Crystal record: Ti3Co3RhAl (C2221)

Ti3Co3RhAl was built from Ti3Ru4Al (I4/mmm; itself a constructed crystal) by replacing 75% of the Ru by Co in an ordered pattern, then replacing Ru by Rh.

We optimised the atoms and lattice with plane-wave r2SCAN in our DFT code, keeping the symmetry. For comparison we relaxed it with PBEsol (our DFT code) and the machine-learned potential PET-OMat-S.

Computing times, on virtual CPUs of a shared AMD EPYC server
Method | k-points | One run
r2SCAN (our DFT code) | 6×6×6 | 3.4 min on 2 CPUs
r2SCAN (GPAW) | 6×6×6 | not given
PBEsol (our DFT code) | 6×6×6 | 2.8 min on 2 CPUs
r2SCAN (our DFT code, second run) | 6×6×6 | 2.7 min on 2 CPUs
PET-OMat-S | n/a | under 1 s on 1 CPU
PBEsol+DMFT (w2dynamics) | 6×6×6 | not given
One run is the wall time to compute the 16-atom cell from scratch, at fixed geometry with those k-points, plus any analysis of its bands, orbitals and charges, which differs between methods. DMFT's k-points and times are for primitive cells, which can have fewer atoms, and one run covers its bands and all the iterations of its loop.

r2SCAN tends to overstate a metal's moments. Bulk Ti3Co3RhAl was computed with parallel spins. At its relaxed geometry under PBEsol, one antiparallel start ends within 15 meV per magnetic atom, so the true order is left open. That test may not hold for r2SCAN, which finds much larger moments.

Property | Method and value
Formation energy (eV/atom) | r2SCAN gives −0.617, PBEsol gives −0.575, PET-OMat-S gives −0.570
Spin moment per atom (μB) | r2SCAN gives 0.37, PBEsol gives 0.28
Volume per atom (Å³) | r2SCAN gives 13.37, PBEsol gives 12.91, PET-OMat-S gives 13.44
Bulk modulus (GPa) | PET-OMat-S gives 156

It has no band gap in r2SCAN. The hybrid HSE12 in our DFT code has no result, as its electronic state failed the program's own checks. The hybrid HSE06 in our DFT code has no result, as its electronic state failed the program's own checks. Dynamical mean-field theory (PBEsol+DMFT in w2dynamics; U = 7.3 eV and J = 0.88 eV on Co d; U = 4.5 eV and J = 0.67 eV on Rh d; U = 3.7 eV and J = 0.57 eV on Ti d) describes the paramagnet at 600 K. Such results depend on U and J. The paramagnet is a Fermi liquid. It has a mass enhancement of 1.7 and no large unscreened d moment.

At 0 K, PET-OMat-S finds no imaginary vibration at the zone centre.

The crystal is orthorhombic, C2221 (No. 20), with a = 5.993 Å, b = 11.942 Å, c = 5.978 Å. Its sites are Al 4a (0.257, 0, 0); Ti 4a (0.740, 0, 0), 8c (0.248, 0.2554, 0.498); Co 4b (0, 0.6276, 1/4), 4b (0, 0.1250, 3/4), 4b (0, 0.3728, 1/4); Rh 4b (0, 0.1252, 1/4).